Relaxed structures: Pnma PtSi(011) on P3121 B2O3(01-11)

2 cells of PtSi(011) on 2 of B2O3(01-11), with [1-11] along [2-1-10]; the film is strained by +3.8% and −3.7% in the plane and +0.3% along its normal. The learned potential PET-MAD placed the film on the substrate, for up to three pairs of terminations. DFT then relaxed up to 6 Å on each side of the interface, with the rest of the substrate held and the rest of the film rigid, and the same atoms of each slab alone.

The strained slab of Pnma PtSi(011) alone (32 Pt and 32 Si atoms), relaxed in r2SCAN+rVV10:
64
Lattice="-8.6476 0 0 2.1619 -9.0063 0 0 0 25.6" pbc="T T F"
Si -1.429 -6.215 7.22
Si -4.612 -4.639 7.205
Si -6.834 -1.712 7.22
Si -1.37 -0.136 7.205
Pt -5.729 -8.591 8.2
Pt -1.371 -8.586 8.157
Pt -6.776 -4.083 8.157
Pt -2.486 -4.088 8.2
Pt -3.544 -6.73 8.349
Pt -0.302 -2.227 8.349
Pt 0.697 -6.764 8.36
Pt -4.708 -2.261 8.36
Si -5.762 -6.203 9.071
Si -0.285 -4.608 9.075
Si -2.519 -1.7 9.071
Si -5.689 -0.105 9.075
Si -0.505 -7.957 10.246
Si -5.91 -3.454 10.246
Si -2.808 -5.168 10.26
Si -8.213 -0.665 10.26
Pt -2.694 -7.467 11.142
Pt 1.635 -7.512 11.136
Pt -3.77 -3.009 11.136
Pt 0.549 -2.964 11.142
Pt -4.96 -5.639 11.383
Pt -0.605 -5.577 11.369
Pt -6.01 -1.074 11.369
Pt -1.717 -1.135 11.383
Si -4.864 -7.96 12.247
Si -1.621 -3.457 12.247
Si -7.118 -5.043 12.267
Si -3.875 -0.54 12.267
Si 1.236 -8.404 13.325
Si -1.923 -6.822 13.313
Si -4.169 -3.901 13.325
Si -7.328 -2.319 13.313
Pt 0.237 -6.277 14.183
Pt -4.08 -6.222 14.204
Pt -5.167 -1.774 14.183
Pt -0.837 -1.719 14.204
Pt -0.93 -8.869 14.481
Pt -5.267 -8.847 14.469
Pt -6.335 -4.366 14.481
Pt -2.025 -4.343 14.469
Si -6.241 -6.695 15.337
Si -2.998 -2.192 15.337
Si -3.122 -8.349 15.357
Si 0.121 -3.846 15.357
Si -0.134 -7.224 16.473
Si -3.268 -5.611 16.48
Si -5.539 -2.721 16.473
Si -0.025 -1.108 16.48
Pt -1.081 -5.069 17.228
Pt -6.485 -0.566 17.228
Pt -5.477 -5.095 17.25
Pt -2.234 -0.592 17.25
Pt -6.589 -7.727 17.442
Pt -3.346 -3.224 17.442
Pt -2.285 -7.719 17.484
Pt -7.69 -3.216 17.484
Si -4.447 -7.121 18.317
Si 1.011 -5.622 18.275
Si -1.205 -2.618 18.317
Si -4.394 -1.119 18.275
